Relaxed structures: AuCa on amorphous Al2O3

The learned potential PET-MAD made the oxide and the electrode by melting and quenching. DFT then relaxed the atoms toward forces of 0.1 eV/Å.

A periodic stack of oxide and electrode (Al58Au20Ca20O87), relaxed in r2SCAN:
185
Lattice="10.5 0 0 0 10.5 0 0 0 27.0614" pbc="T T T"
Al 2.796 6.203 0.154
O 8.996 4.553 0.299
O 6.215 3.621 0.368
Al 0.391 0.772 0.5
O 3.47 4.426 0.51
O 6.208 6.084 0.572
Al 5.752 1.967 0.734
O 3.995 1.606 0.764
O 1.715 10.095 0.795
O 1.06 6.194 0.919
Al 3.536 10.357 0.875
Al 2.807 2.898 1.02
Al 1.032 8.12 1.024
Al 7.367 4.855 1.218
Al 5.593 7.725 1.198
O 9.716 8.372 1.349
Al 10.11 5.388 1.456
O 3.894 6.969 1.49
O 4.934 9.6 1.673
O 10.174 1.366 1.998
O 8.644 6.193 2.185
O 6.252 1.508 2.349
O 2.294 2.622 2.725
O 0.209 4.355 2.749
O 6.542 7.852 2.701
O 1.781 8.097 2.652
Al 8.398 8.106 2.708
O 8.039 9.909 2.688
Al 0.511 2.632 2.91
O 7.435 4.166 2.879
Al 6.243 10.241 2.855
Al 3.092 6.82 3.111
Al 9.227 0.613 3.474
Al 6.67 2.762 3.666
O 2.693 5.163 3.657
Al 8.142 5.608 3.887
O 4.917 3.126 4.137
Al 0.895 8.531 4.135
Al 3.117 3.421 4.191
O 7.913 1.552 4.291
O 10.425 1.881 4.346
Al 0.874 5.207 4.35
O 8.54 7.44 4.353
O 10.116 9.768 4.387
O 4.119 7.492 4.456
Al 5.939 7.809 4.452
O 5.743 9.731 4.466
O 6.476 6.001 4.669
O 1.079 6.918 4.785
O 9.576 5.085 4.906
O 2.095 9.41 5.098
O 1.531 3.772 5.37
O 6.979 3.427 5.591
O 3.41 1.925 5.674
Al 3.193 8.195 5.795
Al 0.415 2.422 5.921
Al 5.088 2.644 5.928
Al 2.683 0.36 6.019
Al 7.91 1.881 6.085
Al 6.389 5.024 6.143
Al 8.243 7.526 6.128
O 6.633 8.253 6.139
Al 10.141 10.058 6.226
O 6.135 1.251 6.417
Al 5.835 9.941 6.386
O 1.012 0.82 6.533
O 3.976 9.663 6.624
O 9.446 3.06 6.729
O 4.859 4.291 6.731
Al 9.424 4.849 6.671
O 9.796 8.296 6.656
O 8.787 0.483 6.797
O 7.913 5.831 6.861
O 2.546 7.239 7.121
Al 0.691 7.408 7.537
O 0.191 5.663 7.62
Ca 2.847 4.953 7.661
Ca 3.556 8.642 8.878
Au 6.334 9.467 8.989
Ca 9.036 0.231 9.281
Au 0.775 8.762 9.605
Ca 0.026 5.888 10.241
Au 2.807 4.635 10.869
Ca 5.452 0.967 11.021
Au 2.478 10.363 11.055
Au 7.511 8.899 11.41
Ca 5.596 6.33 11.561
Au 2.631 7.392 11.553
Au 8.636 0.838 12.306
Ca 1.204 2.147 12.366
Au 4.713 3.41 12.616
Au 8.529 6.61 12.593
Ca 0.043 8.95 12.751
Ca 7.824 3.62 12.948
Au 0.197 4.852 13.029
Ca 3.615 9.411 13.669
Au 6.092 1.006 13.965
Ca 2.969 5.524 14.034
Au 6.415 5.716 14.505
Ca 7.101 8.636 14.554
Au 1.315 0.367 15.145
Ca 3.857 2.264 15.435
Au 0.863 3.248 15.374
Ca 8.8 1.123 15.465
Ca 9.581 6.012 15.518
Au 1.71 7.709 15.676
Au 4.56 7.467 15.809
Au 7.749 3.775 16.247
Au 9.773 8.943 16.157
Au 5.97 0.101 16.701
Au 4.997 4.707 16.755
Ca 3.217 9.6 17.505
Ca 10.154 3.133 18.204
Ca 2.796 6.061 18.32
Ca 6.155 2.455 18.422
Ca 8.1 9.149 18.702
O 3.574 8.006 19.321
O 2.132 10.236 19.312
O 0.279 2.097 20.125
O 9.963 9.685 20.106
Al 0.771 0.411 20.175
O 6.654 7.606 20.197
O 1.753 5.477 20.35
Al 10.436 5.485 20.377
Al 4.915 7.547 20.361
Al 2.728 9.127 20.535
O 5.971 2.93 20.641
O 4.479 5.755 20.65
O 9.452 6.97 21.07
Al 5.631 4.543 21.259
O 1.572 8.046 21.446
Al 10.309 8.53 21.363
Al 2.949 4.919 21.521
Al 7.674 7.001 21.506
O 4.296 8.925 21.52
Al 0.462 2.882 21.692
O 1.662 0.133 21.752
O 2.201 3.264 21.936
Al 6.066 1.887 22.073
O 10.351 4.546 22.078
O 6.942 5.431 22.101
O 7.281 0.607 22.205
O 4.487 4.008 22.563
O 4.49 1.166 22.73
O 10.098 1.737 22.832
O 7.651 8.103 22.805
O 10.073 9.378 22.904
O 2.991 5.945 23.035
Al 2.132 7.456 23.018
Al 3.274 2.476 23.137
Al 4.324 9.822 23.054
O 7.138 2.905 23.166
Al 0.786 0.318 23.298
Al 7.311 9.68 23.287
Al 8.425 1.666 23.425
Al 7.118 4.611 23.714
Al 10.364 5.304 23.677
O 0.561 6.962 23.793
O 3.069 8.756 23.858
O 1.927 1.548 24.066
Al 4.056 5.036 24.233
O 5.719 9.637 24.17
O 8.704 5.067 24.375
Al 10.223 8.476 24.424
O 8.198 0.169 24.471
O 3.227 3.507 24.68
O 5.786 4.818 24.847
O 0.928 9.763 24.904
O 0.47 4.163 24.999
O 8.718 2.468 25.278
Al 1.687 2.854 25.264
Al 2.481 9.14 25.521
Al 9.312 4.032 25.719
O 9.2 7.991 25.662
O 3.872 6.004 25.776
Al 8.149 1.012 26.011
Al 5.732 9.8 25.965
O 3.96 9.843 26.251
O 6.442 0.895 26.52
Al 5.166 4.957 26.65
O 2.066 7.842 26.61
O 9.317 0.093 26.926
O 1.412 2.28 26.978
O 6.775 8.727 26.989
Al 8.652 8.859 27.007

A periodic stack of oxide and electrode (Al58Au20Ca20O87), relaxed in r2SCAN:
185
Lattice="10.5 0 0 0 10.5 0 0 0 26.448" pbc="T T T"
O 4.087 5.294 0.011
O 4.678 2.326 0.087
O 10.321 7.336 0.132
O 6.014 10.35 0.179
O 6.901 3.913 0.291
Al 5.928 8.646 0.298
Al 5.211 4 0.52
O 0.465 1.612 0.623
O 7.66 8.174 0.711
Al 0.674 3.399 0.807
Al 2.544 5.287 0.953
Al 5.801 1.244 1.116
O 0.533 9.513 1.246
O 4.605 8.255 1.332
Al 8.002 3.446 1.531
O 2.31 3.609 1.595
O 9.738 3.863 1.731
O 7.45 1.701 1.877
O 1.846 6.59 1.929
Al 0.436 7.788 1.901
Al 0.775 0.547 2.071
O 4.908 4.021 2.311
Al 7.824 7.773 2.426
O 4.754 1.311 2.559
O 9.352 6.907 2.639
O 2.336 0.969 2.728
Al 3.455 2.706 2.65
O 7.697 4.542 2.884
O 6.356 6.89 2.906
Al 4.722 7.692 2.935
Al 8.154 0.635 3.12
O 9.925 0.692 3.207
Al 6.06 5.09 3.228
Al 9.428 5.151 3.311
O 7.679 9.358 3.341
Al 3.752 0.172 3.488
O 3.88 6.31 3.646
O 0.72 5.081 3.769
Al 1.963 6.478 3.794
O 0.996 8.055 3.765
O 4.332 9.056 4.042
O 2.847 3.272 4.281
O 8.042 1.193 4.832
Al 1.266 3.828 4.89
Al 9.999 0.882 5.04
O 6.024 5.245 4.983
O 3.732 0.839 5.088
O 8.914 5.045 5.132
O 5.596 2.59 5.218
O 10.48 2.609 5.168
Al 7.694 9.172 5.184
Al 0.43 8.786 5.301
O 1.095 10.473 5.437
Al 4.216 5.932 5.506
O 2.439 6.269 5.537
O 9.354 9.663 5.54
Al 3.829 2.633 5.645
Al 7.505 5.897 5.831
Al 6.627 1.338 5.935
O 7.777 7.594 5.885
Al 4.685 9.039 5.926
O 6.253 10.038 5.879
Al 2.522 0.438 6.349
O 4.916 7.346 6.321
Al 9.636 3.812 6.39
O 4.194 4.324 6.439
Al 5.923 3.84 6.539
O 0.876 4.507 6.527
O 0.41 7.637 6.605
O 2.756 2.055 6.969
Al 1.415 6.226 7.012
O 3.398 9.581 7.023
O 6.891 5.124 7.333
O 6.467 2.304 7.473
Ca 9.157 8.277 7.911
Ca 1.879 3.346 8.507
Ca 5.577 6.677 8.571
Au 0.146 0.253 9.049
Ca 7.996 3.838 9.041
Ca 2.525 8.992 9.084
Au 2.638 6.099 9.229
Ca 5.441 1.364 9.367
Au 6.835 9.182 9.742
Au 4.299 4.164 10.292
Au 8.179 1.086 10.512
Au 10.454 2.639 10.658
Au 8.021 6.549 10.74
Ca 0.34 5.684 11.079
Ca 9.493 9.157 11.408
Au 1.709 8.254 11.976
Au 6.475 4.662 12.138
Au 4.763 2.252 12.254
Au 6.199 8.267 12.343
Ca 3.959 6.243 12.483
Ca 1.929 2.785 13.009
Ca 8.835 3.201 13.016
Ca 6.9 0.493 13.201
Ca 3.668 10.049 13.312
Au 0.585 10.322 13.66
Ca 7.826 6.474 14.205
Ca 5.298 3.53 14.843
Ca 1.044 7.452 14.831
Au 10.394 4.816 14.875
Au 6.136 8.839 15.119
Au 2.743 5.004 15.345
Au 10.428 1.917 15.472
Au 7.64 1.88 15.774
Au 2.743 2.054 15.86
Au 2.64 9.699 16.078
Ca 8.915 9.679 16.263
Ca 4.33 7.223 16.848
Ca 5.229 0.426 17.038
Au 9.45 6.618 17.184
Ca 0.229 3.961 17.86
O 3.743 7.593 19.076
O 5.38 10.28 19.268
O 9.16 3.055 19.397
O 1.904 4.975 19.362
Al 2.361 6.64 19.677
O 0.93 7.648 19.735
Al 9.098 6.774 19.829
O 6.176 2.706 19.94
Al 4.23 9.088 19.939
O 1.087 2.287 20
Al 7.714 3.735 19.983
O 7.64 5.549 19.985
O 2.689 10.096 20.042
O 10.369 10.486 20.221
Al 6.325 0.884 20.27
Al 1.123 9.258 20.308
Al 9.854 1.775 20.412
O 8.42 8.292 20.369
O 8.052 0.807 20.542
O 3.458 2.658 20.48
Al 1.976 3.738 20.545
Al 2.388 1.217 20.665
Al 4.925 3.465 20.972
Al 8.863 9.797 20.986
O 4.99 5.248 21.055
Al 6.725 5.554 21.496
O 2.588 6.579 21.498
O 4.609 8.519 21.609
O 9.843 6.348 21.667
O 7.436 3.902 21.83
O 5.559 0.62 21.86
O 1.024 8.832 22.041
O 9.95 2.431 22.139
Al 4.297 6.712 22.125
Al 0.964 7.069 22.101
O 1.763 0.908 22.303
O 1.917 3.81 22.341
O 6.22 6.695 22.7
O 9.268 10.057 22.72
O 4.85 3.207 22.776
Al 8.55 3.103 23.013
Al 4.969 9.704 23.05
Al 0.553 10.187 23.141
Al 5.758 1.749 23.224
Al 1.088 2.343 23.204
Al 9.445 6.016 23.423
Al 3.346 3.999 23.45
O 7.508 1.712 23.686
O 3.867 5.711 23.698
O 6.717 9.385 23.698
O 0.629 6.493 23.816
Al 8.149 0.003 24.022
O 9.093 4.431 23.955
Al 6.827 7.639 24.02
O 3.917 8.632 24.083
O 4.67 0.745 24.151
O 0.284 1.201 24.32
O 8.508 7.291 24.427
O 2.636 2.749 24.498
O 0.938 9.286 24.659
Al 4.129 6.67 25.203
Al 2.604 9.043 25.168
Al 3.584 1.469 25.349
O 5.762 7.387 25.423
Al 0.954 6.503 25.529
O 9.06 9.992 25.496
Al 0.464 0.203 25.82
O 2.536 7.31 25.756
O 2.562 0.161 25.922
Al 8.98 8.259 25.931
O 1.178 4.89 26.262

A periodic stack of oxide and electrode (Al58Au20Ca20O87), relaxed in r2SCAN:
185
Lattice="10.5 0 0 0 10.5 0 0 0 26.5512" pbc="T T T"
Al 3.352 1.481 0.243
O 7.629 9.819 0.155
O 4.24 3.018 0.293
Al 1.664 5.715 0.432
O 5.301 7.741 0.418
Al 8.874 5.485 0.505
O 4.685 0.157 0.612
Al 4.049 9.011 0.693
Al 5.898 3.401 0.811
O 8.242 3.8 0.781
Al 9.433 9.838 0.827
Al 6.402 0.218 1.033
O 6.774 1.905 1.089
O 0.017 5.299 1.06
O 7.84 6.667 1.092
O 0.823 9.756 1.066
O 9.502 1.074 1.177
O 1.83 7.313 1.226
Al 0.892 0.984 1.536
O 5.428 5.013 1.64
Al 6.223 6.653 1.562
O 2.23 4.696 1.94
Al 8.482 2.358 1.957
O 2.644 1.498 2.069
O 9.118 8.913 2.278
O 3.612 9.079 2.432
Al 3.858 4.936 2.533
Al 0.574 4.481 2.59
O 10.204 2.949 2.687
O 6.398 9.921 2.682
Al 2.438 7.771 2.815
O 3.744 6.575 3.234
O 6.43 7.357 3.213
Al 7.644 8.715 3.239
O 0.444 0.435 3.353
O 7.608 2.197 3.488
Al 4.786 9.903 3.542
Al 3.249 2.177 3.583
Al 10.319 9.298 3.556
O 4.18 3.736 3.785
O 4.663 1.117 4.024
O 1.187 8.22 3.98
Al 0.256 1.993 4.107
O 0.49 5.113 4.206
Al 5.042 7.137 4.348
O 1.808 2.754 4.471
Al 6.359 1.775 4.604
O 8.827 8.989 4.604
O 4.797 8.776 4.894
O 8.242 5.181 5.393
O 5.412 5.781 5.376
O 9.801 1.772 5.51
Al 4.715 4.141 5.531
O 6.915 0.434 5.634
Al 1.845 4.53 5.607
Al 9.888 5.442 5.564
O 2.252 6.253 5.77
Al 1.331 7.708 5.825
O 5.993 2.982 5.889
Al 8.489 0.828 6.227
O 10.132 7.119 6.16
Al 6.988 5.906 6.293
Al 8.859 8.356 6.283
O 3.266 3.816 6.417
O 7.256 7.658 6.465
O 0.296 4.203 6.587
O 1.397 9.209 6.668
Ca 5.782 9.362 6.949
O 9.229 9.95 7.047
Al 10.152 2.629 7.078
O 8.384 2.213 7.451
Al 6.735 3.146 7.676
O 6.582 4.93 7.673
O 0.737 1.475 7.836
Al 0.508 10.137 7.854
Ca 2.868 2.606 8.356
Ca 8.351 0.88 9.606
Au 5.64 2.253 9.694
Ca 5.816 5.676 9.677
Au 7.42 8.507 9.675
Au 2.655 5.189 9.809
Au 10.281 9.144 10.064
Au 8.11 3.733 10.334
Ca 10.194 5.993 10.338
Ca 4.93 9.796 10.755
Au 3.543 2.669 11.403
Ca 1.359 0.58 11.713
Au 6.748 1.169 12.181
Au 0.819 7.885 12.356
Au 9.846 3.726 12.456
Au 5.611 7.143 12.515
Ca 3.012 5.563 12.645
Ca 8.291 8.841 12.667
Ca 6.912 4.173 13.037
Au 3.348 8.938 13.062
Au 1.71 2.893 13.574
Ca 4.255 1.288 14.077
Ca 10.269 5.877 14.486
Au 7.091 0.194 14.75
Au 7.462 6.735 14.773
Ca 9.403 1.908 14.897
Au 5.027 5.195 15.045
Ca 1.192 9.229 15.109
Au 2.514 6.41 15.512
Ca 5.018 8.299 15.534
Au 1.68 1.523 16
Au 6.31 2.774 15.974
Au 8.655 8.909 16.333
Ca 3.476 3.71 17.046
Au 3.235 10.002 17.271
Ca 6.989 5.377 17.467
Ca 7.035 0.493 17.758
Ca 1.979 7.282 18.224
Ca 0.482 0.309 18.463
Al 9.027 7.828 18.548
O 8.905 6.037 18.559
O 3.256 3.95 19.344
O 0.107 8.458 19.266
O 0.048 3.091 19.422
Al 9.874 4.835 19.388
Al 4.284 5.511 19.489
O 0.904 5.659 19.628
O 8.752 0.75 19.69
Al 1.85 3.018 19.946
O 1.845 1.254 20.128
O 7.933 8.269 20.132
O 6.058 5.765 20.201
O 8.441 4.02 20.33
Al 9.173 2.359 20.367
Al 8.482 9.853 20.798
O 3.371 6.489 20.851
Al 0.708 8.494 20.906
O 2.353 9.171 20.935
Al 6.716 7.266 21.032
Al 1.791 5.666 21.178
Al 2.907 0.482 21.289
Al 7.036 4.649 21.257
O 1.619 3.9 21.471
O 10.022 9.55 21.707
Al 3.631 8.121 21.786
O 5.464 8.275 21.753
O 0.861 7.034 21.869
O 6.191 3.416 22.047
O 7.299 10.327 21.984
O 3.444 2.053 22.082
O 9.185 2.055 22.126
O 7.506 6.129 22.244
O 3.936 10.097 22.506
Al 5.722 9.906 22.818
Al 5.017 2.467 22.893
Al 2.458 3.475 22.984
Al 7.879 1.165 23.246
O 9.859 4.998 23.236
Al 9.903 3.212 23.337
O 2.116 5.365 23.316
O 6.065 1.166 23.531
Al 0.539 6.359 23.535
O 3.05 7.922 23.488
Al 10.122 9.38 23.478
O 9.694 7.616 23.681
O 1.046 2.612 23.817
Al 8.421 6.322 23.79
O 3.993 3.517 23.94
O 1.098 10.108 24.103
O 8.69 10.229 24.128
Al 3.385 9.596 24.307
O 8.553 2.574 24.403
Al 2.961 6.428 24.519
O 5.227 9.156 24.455
O 4.756 6.141 24.694
O 7.333 7.558 24.701
Al 1.531 1.189 24.805
O 3.259 0.821 24.984
Al 5.634 7.575 25.132
O 8.561 5.307 25.311
O 1.218 6.84 25.289
Al 8.234 8.944 25.296
Al 4.43 4.36 25.409
Al 7.873 3.693 25.529
O 6.177 3.969 25.683
O 2.941 5.192 25.936
O 2.879 8.857 25.95
O 9.83 8.693 26.039
Al 1.145 8.422 26.41
O 1.48 1.657 26.499
